Relaxed structures from a DFT study of CH2CCHC adsorbed on Co/Si-terminated CoSi2(110)

They can include metastable forms and reference structures, such as a clean host or a free molecule. Learned potentials proposed many of the starting structures, and made any amorphous part.

A slab (C4Co30H3Si60), relaxed in rev-vdW-DF2 with the first 54 atoms held:
97
Lattice="11.3475 0 0 -3.7825 10.6985 0 0 0 22.5" pbc="T T F"
Co 0 0 6
Si 6.935 0.446 6
Si 9.456 1.337 6
Co 5.043 1.783 6
Si 0.63 2.229 6
Si 3.152 3.12 6
Co -1.261 3.566 6
Si 5.674 4.012 6
Si 8.195 4.904 6
Co 3.783 5.349 6
Si -0.63 5.795 6
Si 1.891 6.687 6
Co -2.522 7.132 6
Si 4.413 7.578 6
Si 6.935 8.47 6
Co 2.522 8.915 6
Si -1.891 9.361 6
Si 0.63 10.253 6
Si 1.261 0.446 7.891
Co 8.195 0.892 7.891
Si 3.783 1.337 7.891
Si 6.304 2.229 7.891
Co 1.891 2.675 7.891
Si 8.826 3.12 7.891
Si 0 4.012 7.891
Co 6.935 4.458 7.891
Si 2.522 4.904 7.891
Si 5.043 5.795 7.891
Co 0.63 6.241 7.891
Si 7.565 6.687 7.891
Si -1.261 7.578 7.891
Co 5.674 8.024 7.891
Si 1.261 8.47 7.891
Si 3.782 9.361 7.891
Co -0.63 9.807 7.891
Si 6.304 10.253 7.891
Co 0 0 9.783
Si 6.935 0.446 9.783
Si 9.456 1.337 9.783
Co 5.043 1.783 9.783
Si 0.63 2.229 9.783
Si 3.152 3.12 9.783
Co -1.261 3.566 9.783
Si 5.674 4.012 9.783
Si 8.195 4.904 9.783
Co 3.783 5.349 9.783
Si -0.63 5.795 9.783
Si 1.891 6.687 9.783
Co -2.522 7.132 9.783
Si 4.413 7.578 9.783
Si 6.935 8.47 9.783
Co 2.522 8.915 9.783
Si -1.891 9.361 9.783
Si 0.63 10.253 9.783
Co 8.227 0.908 11.637
Co 6.888 4.479 11.613
Co 5.678 8.024 11.611
Si 1.274 0.437 11.654
Si 3.795 1.312 11.663
Si 6.324 2.236 11.652
Co 1.907 2.688 11.74
Si 8.812 3.161 11.704
Si -0.037 3.997 11.689
Si 2.576 4.904 11.745
Co 0.643 6.208 11.674
Si 7.571 6.696 11.698
Si -1.277 7.569 11.673
Si 1.288 8.477 11.679
Si 3.793 9.367 11.685
Co -0.622 9.782 11.68
Si 6.311 10.248 11.679
Si 4.995 5.817 11.752
Si 1.898 6.758 13.446
Co 11.331 0.023 13.515
Si 6.979 0.456 13.533
Co 5.095 1.79 13.497
Si 5.689 4.032 13.538
Si -0.662 5.855 13.491
Si -1.967 9.345 13.5
Si 0.72 10.281 13.49
Si 9.445 1.399 13.553
Si 0.623 2.195 13.577
Si 3.232 3.067 13.611
Si 8.075 4.896 13.556
Co 8.821 7.112 13.574
Si 4.534 7.635 13.579
Si 6.917 8.483 13.551
Co 2.574 8.909 13.576
Co 10.021 3.696 13.675
Co 3.786 5.469 13.744
C 0.314 3.712 14.63
C 2.725 4.184 15.05
C 1.298 4.476 15.203
C 3.733 4.868 15.767
H 1.039 5.331 15.853
H 4.677 4.378 16.012
H 3.44 5.66 16.465

A slab (C4Co30H3Si60), relaxed in rev-vdW-DF2 with the first 54 atoms held:
97
Lattice="11.3475 0 0 -3.7825 10.6985 0 0 0 22.5" pbc="T T F"
Co 0 0 6
Si 6.935 0.446 6
Si 9.456 1.337 6
Co 5.043 1.783 6
Si 0.63 2.229 6
Si 3.152 3.12 6
Co -1.261 3.566 6
Si 5.674 4.012 6
Si 8.195 4.904 6
Co 3.783 5.349 6
Si -0.63 5.795 6
Si 1.891 6.687 6
Co -2.522 7.132 6
Si 4.413 7.578 6
Si 6.935 8.47 6
Co 2.522 8.915 6
Si -1.891 9.361 6
Si 0.63 10.253 6
Si 1.261 0.446 7.891
Co 8.195 0.892 7.891
Si 3.783 1.337 7.891
Si 6.304 2.229 7.891
Co 1.891 2.675 7.891
Si 8.826 3.12 7.891
Si 0 4.012 7.891
Co 6.935 4.458 7.891
Si 2.522 4.904 7.891
Si 5.043 5.795 7.891
Co 0.63 6.241 7.891
Si 7.565 6.687 7.891
Si -1.261 7.578 7.891
Co 5.674 8.024 7.891
Si 1.261 8.47 7.891
Si 3.782 9.361 7.891
Co -0.63 9.807 7.891
Si 6.304 10.253 7.891
Co 0 0 9.783
Si 6.935 0.446 9.783
Si 9.456 1.337 9.783
Co 5.043 1.783 9.783
Si 0.63 2.229 9.783
Si 3.152 3.12 9.783
Co -1.261 3.566 9.783
Si 5.674 4.012 9.783
Si 8.195 4.904 9.783
Co 3.783 5.349 9.783
Si -0.63 5.795 9.783
Si 1.891 6.687 9.783
Co -2.522 7.132 9.783
Si 4.413 7.578 9.783
Si 6.935 8.47 9.783
Co 2.522 8.915 9.783
Si -1.891 9.361 9.783
Si 0.63 10.253 9.783
Co 8.197 0.892 11.644
Co 1.889 2.666 11.606
Co 6.944 4.47 11.648
Co 0.645 6.236 11.623
Si -1.212 7.593 11.618
Co -0.64 9.826 11.615
Si 1.245 0.452 11.691
Si 3.779 1.348 11.672
Si 6.308 2.234 11.698
Si 8.829 3.132 11.724
Si 0.008 4.017 11.686
Si 2.535 4.886 11.72
Si 7.614 6.676 11.714
Si 1.255 8.479 11.667
Si 3.772 9.377 11.677
Si 6.306 10.256 11.689
Si 4.987 5.775 11.755
Co 5.651 7.989 11.77
Si 7.088 8.517 13.427
Si 6.884 0.446 13.519
Si 9.464 1.351 13.51
Co 4.989 1.77 13.526
Co -1.19 3.557 13.545
Si 5.607 3.965 13.482
Si 1.837 6.706 13.527
Co -2.342 7.237 13.482
Co 2.49 8.914 13.524
Si 0.61 10.253 13.533
Co 0.01 0.037 13.573
Si 0.693 2.245 13.554
Si 3.061 3.069 13.582
Si 8.325 4.972 13.571
Si -0.557 5.796 13.627
Si 4.341 7.596 13.636
Si -1.825 9.457 13.59
Co 3.663 5.25 13.705
C 6.747 4.953 14.589
C 4.767 6.392 15.035
C 6.202 6.05 15.179
H 6.829 6.798 15.69
C 3.74 5.772 15.768
H 2.802 6.283 15.991
H 4 4.962 16.458

A slab (C4Co30H3Si60), relaxed in rev-vdW-DF2 with the first 54 atoms held:
97
Lattice="11.3475 0 0 -3.7825 10.6985 0 0 0 22.5" pbc="T T F"
Co 0 0 6
Si 6.935 0.446 6
Si 9.456 1.337 6
Co 5.043 1.783 6
Si 0.63 2.229 6
Si 3.152 3.12 6
Co -1.261 3.566 6
Si 5.674 4.012 6
Si 8.195 4.904 6
Co 3.783 5.349 6
Si -0.63 5.795 6
Si 1.891 6.687 6
Co -2.522 7.132 6
Si 4.413 7.578 6
Si 6.935 8.47 6
Co 2.522 8.915 6
Si -1.891 9.361 6
Si 0.63 10.253 6
Si 1.261 0.446 7.891
Co 8.195 0.892 7.891
Si 3.783 1.337 7.891
Si 6.304 2.229 7.891
Co 1.891 2.675 7.891
Si 8.826 3.12 7.891
Si 0 4.012 7.891
Co 6.935 4.458 7.891
Si 2.522 4.904 7.891
Si 5.043 5.795 7.891
Co 0.63 6.241 7.891
Si 7.565 6.687 7.891
Si -1.261 7.578 7.891
Co 5.674 8.024 7.891
Si 1.261 8.47 7.891
Si 3.782 9.361 7.891
Co -0.63 9.807 7.891
Si 6.304 10.253 7.891
Co 0 0 9.783
Si 6.935 0.446 9.783
Si 9.456 1.337 9.783
Co 5.043 1.783 9.783
Si 0.63 2.229 9.783
Si 3.152 3.12 9.783
Co -1.261 3.566 9.783
Si 5.674 4.012 9.783
Si 8.195 4.904 9.783
Co 3.783 5.349 9.783
Si -0.63 5.795 9.783
Si 1.891 6.687 9.783
Co -2.522 7.132 9.783
Si 4.413 7.578 9.783
Si 6.935 8.47 9.783
Co 2.522 8.915 9.783
Si -1.891 9.361 9.783
Si 0.63 10.253 9.783
Co 8.183 0.88 11.598
Co 1.917 2.678 11.585
Co 0.626 6.226 11.624
Si -1.23 7.591 11.636
Co -0.663 9.829 11.603
Si 1.25 0.472 11.683
Si 3.789 1.335 11.691
Si 6.294 2.209 11.693
Si 8.857 3.067 11.674
Si 0.02 3.991 11.685
Co 6.98 4.448 11.738
Si 2.505 4.906 11.652
Si 5.061 5.8 11.697
Si 7.573 6.69 11.701
Si 1.216 8.469 11.669
Si 3.75 9.354 11.729
Si 6.289 10.269 11.707
Co 5.671 8.032 11.753
Co -0.038 0.229 13.535
Si 6.964 0.482 13.522
Si 5.55 3.951 13.457
Co 3.708 5.323 13.485
Si -0.593 5.696 13.548
Co -2.455 7.167 13.524
Co 2.336 9.005 13.536
Si 9.257 1.241 13.642
Co 5.03 1.701 13.568
Si 0.894 2.324 13.631
Si 3.153 3.082 13.573
Co -1.156 3.359 13.553
Si 8.355 4.746 13.635
Si 1.804 6.7 13.598
Si 4.219 7.579 13.559
Si 7.039 8.618 13.584
Si -1.941 9.429 13.577
Si 0.395 10.223 13.611
C 7.784 6.162 14.643
C 6.143 7.847 15.073
C 6.673 6.578 15.365
C 4.791 8.236 15.391
H 4.599 9.313 15.448
H 6.146 5.899 16.051
H 4.267 7.66 16.166
